Relaxed structures: amorphous Zr54Sr40Sc6 oxynitride with 20% N

A learned potential made each cell by melting and quenching, and DFT then relaxed it at 0 K.

A cell of the glass, with its volume free (N12O48Sc2Sr17Zr23), relaxed in r2SCAN+rVV10:
102
Lattice="11.6463 0 0 0 11.6463 0 0 0 11.6463" pbc="T T T"
Sr 3.783 5.114 0.065
O 8.919 9.993 0.108
O 5.806 0.522 0.319
Zr 11.356 2.936 0.389
Zr 1.834 0.448 0.515
O 6.07 9.088 0.544
O 9.627 1.908 0.617
O 1.548 4.178 0.832
O 9.313 7.328 0.927
O 5.788 6.433 0.99
Zr 10.456 9.111 1.003
O 0.556 10.694 1.202
N 3.585 10.095 1.28
O 3.036 7.17 1.538
O 0.143 7.397 1.543
O 6.936 3.491 1.626
O 0.775 1.782 1.68
Zr 5.306 2.311 1.733
O 10.472 4.388 1.793
O 3.328 1.278 1.893
Sr 7.537 10.714 1.872
Zr 4.879 8.075 1.965
Zr 9.866 6.127 2.426
Zr 2.213 3.191 2.542
Sc 6.167 5.273 2.542
N 4.301 3.87 2.633
Sr 8.828 2.868 2.82
O 9.892 9.61 2.826
Zr 1.532 6.817 2.901
Zr 4.137 11.143 2.956
Sr 11.246 0.182 3.159
O 5.812 0.798 3.247
O 5.495 9.621 3.247
N 8.114 5.592 3.378
O 8.689 0.541 3.54
O 1.706 4.946 3.609
O 5.224 6.846 3.609
O 1.297 2.166 4.039
O 10.718 6.144 4.318
N 1.781 7.893 4.533
O 2.995 10.884 4.522
Zr 7.322 0.454 4.911
Sr 3.751 5.333 4.988
O 9.354 3.426 5.171
Sr 0.158 3.77 5.202
Sr 9.804 9.189 5.234
O 0.239 10.857 5.191
Zr 8.831 5.43 5.281
Sr 5.557 8.609 5.508
O 6.761 2.298 5.68
Zr 1.797 9.564 5.683
O 7.396 10.238 5.681
Sr 2.431 1.28 5.867
O 2.344 3.73 6.209
O 8.746 0.851 6.392
Sr 0.439 6.582 6.482
O 9.189 7.131 6.483
O 4.856 0.281 6.792
N 7.599 4.855 6.907
O 0.221 8.85 6.944
Zr 8.468 2.842 7.015
O 4.832 4.286 6.955
N 3.483 9.11 7.031
Sr 10.997 0.206 7.129
O 2.704 6.211 7.109
Zr 5.329 2.287 7.157
N 10.362 4.58 7.409
O 0.675 2.11 7.629
O 5.592 7.28 7.658
O 1.978 11.361 7.794
Zr 2.871 4.28 8.03
Sr 7.605 11.111 8.064
Zr 6.008 5.455 8.178
Zr 9.104 6.015 8.214
Zr 3.857 10.715 8.224
Zr 3.418 7.556 8.437
O 9.856 10.336 8.547
N 3.672 2.331 8.595
O 9.526 2.073 8.688
N 6.599 2.281 8.691
Zr 11.196 3.345 8.791
Zr 11.192 8.816 8.937
Sc 1.938 1.271 9.149
O 1.269 4.465 9.245
O 4.152 5.615 9.312
N 10.096 7.255 9.441
O 1.527 7.677 9.361
O 5.62 11.184 9.407
O 7.51 5.604 9.607
O 3.954 9.105 9.848
Zr 5.011 1.579 10.09
N 3.225 0.216 10.478
Sr 10.116 0.098 10.606
O 10.414 4.122 10.552
N 0.57 1.544 10.664
O 11.488 9.514 10.781
Sr 8.014 3.389 10.864
Sr 0.161 6.052 10.863
Sr 7.636 7.662 11.04
Zr 4.838 10.431 11.277
O 4.98 3.04 11.429
Sr 1.977 8.804 11.555

A cell of the glass, with its volume free (N11O46Sc3Sr16Zr21), relaxed in r2SCAN+rVV10:
97
Lattice="11.4133 0 0 0 11.4133 0 0 0 11.4133" pbc="T T T"
O 6.902 8.695 0.016
Zr 2.849 7.554 0.089
O 9.882 9.392 0.195
O 10.43 1.018 0.297
O 8.257 3.358 0.388
O 10.274 5.071 0.411
O 6.452 5.637 0.379
Sr 6.649 1.518 1.058
O 2.676 5.616 1.103
Sr 0.442 10.63 1.101
O 4.795 3.168 1.228
Sc 8.195 5.264 1.17
O 8.927 7.142 1.284
Zr 8.367 9.163 1.446
Sr 5.115 9.72 1.508
O 0.201 7.612 1.635
Zr 3.254 1.997 1.878
Sr 10.27 2.66 2.069
Sr 4.865 5.484 2.092
O 3.388 8.031 2.098
O 4.422 0.477 2.181
O 7.334 10.649 2.286
O 1.246 1.498 2.364
Sc 1.687 6.526 2.654
Zr 10.171 6.929 2.972
O 7.446 2.278 3.142
N 0.132 5.295 3.121
O 9.523 8.89 3.172
O 8.256 5.616 3.309
O 5.754 7.7 3.276
O 3.474 2.758 3.76
O 3.262 6.051 3.981
O 5.816 4.751 4.187
Zr 3.846 8.061 4.156
O 1.736 8.169 4.17
Zr 7.654 3.706 4.41
Sr 5.497 0.971 4.502
O 9.745 3.463 4.608
Zr 6.717 6.608 4.706
Sr 1.323 1.594 4.813
Sr 8.588 10.29 4.839
Zr 3.448 4.314 4.958
O 4.267 9.866 5.044
Zr 11.193 4.843 5.087
O 10.557 6.88 5.109
O 10.324 0.604 5.378
O 7.589 8.147 5.703
N 1.555 3.992 5.809
O 5.009 7.254 5.82
Zr 0.578 8.36 5.808
O 3.525 1.242 5.991
O 7.025 2.557 5.999
O 7.526 5.269 6.187
N 1.432 10.226 6.497
O 6.503 10.861 6.462
O 10.279 9.334 6.597
N 4.41 4.086 6.7
Zr 3.325 10.729 6.688
Zr 6.022 8.94 6.807
Sr 9.338 2.458 6.895
Zr 11.044 11.249 7.001
O 10.474 4.715 7.092
O 1.445 7.295 7.139
Sr 9.224 6.897 7.382
Zr 6.348 4.064 7.457
N 0.778 1.742 7.614
Zr 3.429 2.515 7.679
Zr 0.673 3.73 7.929
Sr 3.653 6.373 7.884
O 4.117 9.206 7.885
O 3.519 0.475 8.434
N 9.672 0.386 8.536
Sr 6.635 0.805 8.512
N 6.693 8.502 8.647
O 5.154 2.63 8.734
O 7.855 3.184 8.69
O 5.941 5.484 8.804
O 2.5 4.049 8.88
Sr 1.236 8.912 9.016
O 10.444 8.093 9.294
Sr 8.776 9.698 9.474
N 10.924 3.322 9.634
Zr 11.042 1.221 9.821
Sc 4.947 9.188 9.793
N 8.69 6.137 10.004
Zr 9.083 4.088 10.086
Zr 6.728 6.861 10.145
O 1.107 11.223 10.054
N 4.416 7.193 10.33
Zr 3.181 0.194 10.381
Sr 4.566 4.201 10.525
O 1.106 6.895 10.541
O 5.306 11.196 10.472
N 3.061 9.598 11.012
Zr 10.457 7.159 11.065
O 2.724 1.958 11.249
Sr 1.121 4.36 11.264

A cell of the glass, with its volume free (N12O48Sc2Sr17Zr23), relaxed in r2SCAN+rVV10:
102
Lattice="11.5909 0 0 0 11.5909 0 0 0 11.5909" pbc="T T T"
O 9.374 3.791 0.116
O 8.351 7.026 0.116
O 6.778 3.007 0.192
Zr 7.565 4.98 0.156
Zr 2.082 3.898 0.331
Zr 1.681 10.343 0.284
O 0.373 5.274 0.476
Sr 4.856 8.978 0.526
N 11.587 9.156 0.49
O 8.635 0.182 0.642
O 3.108 5.549 0.697
O 6.998 9.275 1.411
Sr 4.871 1.017 1.635
O 3.374 2.916 1.605
O 3.344 10.565 1.569
Sc 10.661 4.334 1.659
O 0.61 2.948 1.752
N 0.772 11.452 1.972
N 7.18 5.519 2.059
Sr 1.883 7.022 2.053
Zr 7.916 7.595 2.132
Zr 8.113 10.721 2.335
Sr 4.798 4.902 2.413
O 4.324 7.417 2.396
Zr 11.077 9.758 2.363
O 9.867 5.939 2.661
Zr 11.174 1.487 2.829
N 9.252 8.911 2.872
N 9.438 3.072 3.146
O 9.872 11.473 3.213
N 6.835 0.3 3.356
Sc 2.305 2.797 3.367
O 1.939 4.914 3.429
Zr 2.332 10.978 3.394
O 0.826 8.857 3.458
Zr 8.356 4.775 3.634
O 3.512 0.948 3.702
O 6.909 7.728 4.048
O 6.739 3.569 4.216
N 0.759 1.766 4.34
Zr 7.872 1.78 4.345
Zr 4.693 7.741 4.306
O 3.707 9.662 4.342
Sr 10.9 7.164 4.688
O 4.806 5.663 4.942
O 3.49 3.36 5.004
Zr 2.658 5.333 5.278
O 1.544 10.823 5.324
N 2.832 7.352 5.351
Sr 5.424 11.156 5.429
O 9.395 1.411 5.545
O 9.071 5.425 5.454
Sr 10.781 11.03 5.63
Sr 10.957 3.389 5.819
Zr 7.55 8.586 5.901
O 9.614 8.835 5.88
O 6.509 1.752 6.027
Zr 5.421 3.513 5.96
O 0.675 5.557 6.136
O 5.486 8.658 6.061
Zr 2.445 9.205 6.145
Sr 2.623 1.255 6.227
O 7.458 10.437 6.702
O 0.518 8.546 6.767
O 3.535 10.64 7.312
N 6.388 4.599 7.356
Zr 8.286 5.21 7.399
O 3.029 5.319 7.413
Sr 5.003 6.804 7.415
O 4.082 2.769 7.618
N 7.897 7.406 7.578
Sr 8.605 1.271 7.709
N 0.989 2.306 7.719
O 9.445 3.588 7.697
Zr 1.238 6.738 7.716
Zr 10.011 8.731 7.855
O 10.412 10.718 8.148
O 2.802 8.115 8.174
Zr 2.424 3.666 8.577
O 10.982 7.143 8.661
Sr 6.58 10.461 9.012
Zr 0.451 1.226 9.31
O 1.317 5.381 9.276
Zr 3.145 10.003 9.253
Sr 5.679 3.208 9.466
O 8.527 5.47 9.536
Sr 10.708 4.198 9.643
O 5.694 8.194 9.611
O 7.306 1.213 9.733
Zr 7.49 7.294 9.724
O 8.809 8.916 9.66
O 10.104 1.542 9.996
N 1.512 11.149 9.965
O 3.507 3.841 10.265
Sr 3.69 6.428 10.255
O 4.598 10.801 10.271
O 1.169 2.748 10.375
O 6.088 5.68 10.576
Sr 10.091 10.621 10.619
O 2.735 8.755 10.971
Sr 10.742 7.125 11.083
Zr 8.4 1.885 11.236

A cell of the glass, with its volume free (N13O48Sc3Sr17Zr23), relaxed in r2SCAN+rVV10:
104
Lattice="11.7146 0 0 0 11.7146 0 0 0 11.7146" pbc="T T T"
Sr 7.2 1.702 0.134
Zr 3.895 8.176 0.117
N 1.27 1.037 0.434
O 3.308 10.16 0.548
N 1.803 7.931 0.615
Sr 9.921 10.766 0.774
N 7.422 6.633 0.946
Zr 5.662 5.652 1.012
Zr 7.412 8.618 1.271
Zr 1.412 10.064 1.293
O 1.791 5.099 1.808
N 4.155 6.973 1.795
O 3.319 1.869 1.909
O 11.271 2.552 1.932
O 10.434 5.709 2.121
Sr 4.709 11.314 2.113
N 8.385 0.376 2.186
O 11.569 11.313 2.392
Zr 1.372 1.368 2.471
Zr 2.13 7.063 2.53
O 8.948 9.161 2.517
O 6.253 9.38 2.734
O 5.931 4.959 2.844
Zr 0.156 4.54 2.914
Sr 8.26 5.027 2.91
O 0.888 8.916 2.993
O 2.357 11.312 3.117
Zr 9.764 1.363 3.304
Sr 3.938 3.686 3.391
Zr 7.761 10.663 3.627
O 8.284 2.829 3.907
O 1.589 3.037 3.937
Sr 10.576 7.672 3.851
Sr 5.379 7.335 4.038
O 6.125 0.087 4.119
N 0.838 6.075 4.1
Zr 0.624 10.608 4.322
O 10.681 3.494 4.398
O 3.015 7.724 4.389
O 0.097 0.93 4.472
N 9.025 0.212 4.804
Sc 6.945 1.701 4.914
O 3.947 5.356 5.136
O 5.11 2.463 5.23
O 4.842 9.822 5.294
Sr 3.836 0.377 5.395
O 8.045 5.444 5.46
N 11.073 9.497 5.511
O 7.807 9.326 5.557
Zr 0.474 2.633 5.675
Zr 2.133 5.867 5.667
Zr 9.046 3.717 5.757
O 2.021 10.433 5.832
Zr 3.214 8.842 5.981
Zr 9.488 10.69 6.392
Sr 5.721 4.418 6.517
N 7.717 2.556 6.713
O 1.503 4.166 6.657
O 1.577 1.302 6.849
O 10.782 6.704 6.795
Zr 6.197 9.85 6.85
O 10.627 3.288 7
Sr 8.452 7.252 7.167
N 2.06 7.411 7.159
N 4.922 8.052 7.196
Zr 11.625 8.464 7.234
O 7.728 11.273 7.348
O 5.106 11.505 7.517
O 10.611 0.07 7.74
O 9.806 9.103 7.889
Sc 6.516 1.254 8.004
Sr 2.967 2.77 8.159
O 3.991 5.139 8.243
Sr 11.607 5.083 8.342
Zr 0.923 0.208 8.46
Zr 3.753 7.122 8.494
O 5.425 2.904 8.584
O 0.828 9.859 8.606
Sr 9.541 1.965 8.723
O 6.847 9.043 8.777
O 0.207 1.803 9.457
O 8.156 6.363 9.456
Sr 8.718 10.522 9.49
O 2.707 0.599 9.55
O 7.394 0.881 9.662
O 0.154 7.029 9.822
O 3.136 8.558 9.86
Sr 4.631 10.762 9.909
Zr 4.945 4.288 9.994
Zr 6.874 7.634 10.212
Sc 1.091 8.671 10.281
N 3.216 3.511 10.643
N 4.988 6.509 10.574
O 11.249 4.21 10.868
O 9.735 1.241 11.206
Sr 1.653 5.399 11.243
O 8.513 8.825 11.233
Zr 11.408 2.235 11.447
Sr 9.891 6.376 11.359
O 0.177 10.008 11.447
Zr 3.168 1.616 11.48
O 4.976 0.728 11.625
O 6.11 3.944 11.64
O 5.84 9.066 11.589

A cell of the glass, with its volume free (N12O48Sc2Sr17Zr23), relaxed in r2SCAN+rVV10:
102
Lattice="11.6868 0 0 0 11.6868 0 0 0 11.6868" pbc="T T T"
O 10.87 8.419 0.232
O 9.076 4.13 0.33
N 4.49 1.828 0.419
Sr 0.02 4.379 0.437
O 9.813 11.55 0.477
O 3.458 7.015 0.58
Zr 5.183 11.014 0.604
Zr 2.296 1.679 0.655
O 0.068 1.973 0.684
Zr 1.531 7.974 0.72
O 5.854 9.162 0.668
O 1.121 10.057 1.135
O 2.374 3.582 1.305
O 0.687 6.372 1.685
O 6.034 6.709 1.715
Zr 10.793 9.776 1.702
Zr 7.71 7.858 1.758
N 6.604 0.342 1.876
O 8.671 9.698 1.996
Sc 8.645 0.163 2.213
Zr 5.585 2.073 2.236
Zr 8.876 4.125 2.229
Zr 4.625 8.107 2.297
N 1.89 0.751 2.427
O 9.402 2.05 2.476
O 2.562 8.397 2.549
O 4.249 10.404 2.464
N 6.889 3.592 2.633
Zr 11.495 1.455 2.72
Sr 2.695 5.55 2.711
N 8.771 6.349 2.768
Zr 2.237 10.444 2.926
O 10.828 4.426 2.971
Zr 10.85 6.619 3.101
O 10.545 11.42 3.146
N 11.233 8.638 3.308
O 6.325 8.935 3.443
O 4.466 6.859 3.845
Zr 5.942 11.009 3.821
O 4.933 1.19 3.926
Sr 6.467 5.58 3.979
O 7.805 11.531 4.35
Sr 2.688 2.151 4.391
N 0.145 2.238 4.519
Sr 9.141 9.461 4.68
O 2.254 4.541 4.766
Sr 9.196 1.925 4.904
O 2.342 10.389 4.928
O 11.351 6.271 5.024
Zr 0.094 4.133 5.265
O 5.229 10.526 5.694
Sr 5.342 8.044 5.814
Sr 0.863 8.475 5.78
O 9.908 3.808 6.184
O 7.869 7.795 6.196
O 2.999 7.31 6.389
O 2.881 1.259 6.501
O 10.698 9.891 6.495
O 4.965 4.851 6.599
Zr 2.945 5.347 6.573
Zr 3.405 11.14 6.608
Sr 9.838 6.257 6.928
O 9.192 0.983 6.987
N 1.07 4.343 7.104
Sr 6.887 0.374 7.155
Zr 10.23 11.136 7.892
Sc 7.705 8.528 8.005
O 0.296 7.253 8.083
O 2.269 10.269 8.071
O 4.742 11.673 8.114
Zr 9.545 2.747 8.159
N 7.397 2.903 8.221
Sr 1.716 2.216 8.339
Zr 5.73 3.991 8.331
O 8.302 10.44 8.317
O 11.191 1.323 8.527
O 5.842 8.099 8.513
O 2.898 5.654 8.71
Sr 3.288 8.001 8.673
O 10.304 4.549 8.756
Zr 0.731 5.297 8.928
O 9.283 7.777 8.969
O 4.314 2.769 9.138
Zr 11.244 8.175 9.799
N 11.143 10.517 9.763
Zr 4.661 0.83 9.888
Zr 1.729 10.531 10.036
O 9.364 1.91 10.12
O 6.106 4.929 10.055
O 1.378 3.861 10.187
Sr 8.886 5.794 10.369
N 1.597 8.546 10.414
O 1.423 0.9 10.516
O 11.385 6.251 10.531
O 6.375 0.127 10.645
Zr 10.968 0.876 10.723
Sr 8.345 10.081 10.844
Sr 3.595 4.448 10.936
Sr 5.664 7.212 10.879
N 3.621 11.053 10.901
Sr 7.363 2.595 11.041
O 7.946 7.692 11.512

A cell of the glass, with its volume free (N11O46Sc3Sr16Zr21), relaxed in r2SCAN+rVV10:
97
Lattice="11.4058 0 0 0 11.4058 0 0 0 11.4058" pbc="T T T"
O 7.924 7.636 0.058
Sr 5.421 2.713 0.298
Sr 10.875 0.045 0.356
Zr 3.404 11.08 0.39
O 1.716 0.833 0.487
Sr 1.299 8.314 1.149
O 2.73 6.45 1.176
Zr 2.656 4.483 1.313
Sr 8.785 3.818 1.451
O 8.522 10.547 1.463
Sr 5.262 6.672 1.59
O 4.587 0.76 1.784
O 7.273 1.54 1.752
O 10.191 7.44 1.795
Zr 8.228 8.55 1.838
Zr 6.308 11.073 1.754
O 2.532 10.147 1.984
N 6.311 8.973 2.208
O 4.33 4.141 2.27
O 10.444 1.777 2.379
O 7.33 5.52 2.36
O 1.42 3.664 2.63
Sr 1.663 1.281 2.842
Zr 8.843 0.837 3.134
O 8.296 7.914 3.837
O 6.623 11.114 3.799
Sr 5.457 1.992 3.911
O 0.219 8.83 3.886
Zr 10.413 7.202 3.981
O 5.569 7.114 4.101
Zr 7.098 5.813 4.29
Zr 6.429 9.028 4.299
Sr 2.686 9.642 4.338
Sr 11.003 3.602 4.367
Sr 3.132 4.894 4.391
O 0.492 5.916 4.377
N 8.068 1.977 4.615
O 3.278 0.858 4.651
N 9.543 11.024 4.655
O 9.154 5.289 4.796
O 5.746 4.448 4.924
O 2.665 7.326 5.136
O 4.788 9.323 5.44
O 1.698 3.061 5.503
Sc 10.848 9.817 5.565
Zr 8.1 0.375 5.945
N 10.422 7.696 6.039
O 7.273 9.801 6.066
O 1.116 10.89 6.115
Zr 1.107 6.877 6.233
Zr 2.404 1.072 6.391
Sr 7.261 3.443 6.465
Sr 4.692 6.968 6.474
N 7.39 6.691 6.592
O 6.103 0.83 6.822
Zr 9.315 5.921 6.828
O 0.012 5.213 7.063
O 2.68 5.596 7.149
Sc 5.365 10.223 7.095
O 8.9 1.516 7.45
Zr 1.647 3.876 7.381
Zr 8.088 8.53 7.478
O 0.692 1.864 7.674
O 3.318 2.652 7.747
N 9.721 10.087 7.706
N 3.632 11.361 7.709
O 1.269 8.3 7.804
O 4.087 8.649 8.12
Zr 10.61 0.586 8.191
N 8.993 4.328 8.259
Zr 5.057 1.582 8.531
O 6.167 3.328 8.548
Zr 2.468 9.882 8.555
N 6.621 9.21 8.675
N 9.419 7.226 8.808
Zr 10.927 8.743 8.869
O 0.602 10.75 9.19
O 1.065 4.226 9.315
Sc 10.723 5.118 9.252
Zr 8.134 2.617 9.364
Sr 7.176 5.776 9.623
O 6.793 1.092 9.651
Sr 2.691 6.179 9.813
O 9.784 1.236 9.954
Sr 1.951 2.103 9.955
Zr 5.041 8.774 10.006
O 0.35 7.002 10.213
Sr 7.991 10.547 10.238
O 4.097 1.155 10.302
O 5.072 6.859 10.459
N 3.026 9.442 10.484
O 10.35 9.214 10.82
O 7.535 3.662 10.92
O 3.256 3.915 10.961
O 9.895 5.132 11.094
Zr 9.902 7.118 11.177
O 5.581 10.291 11.343
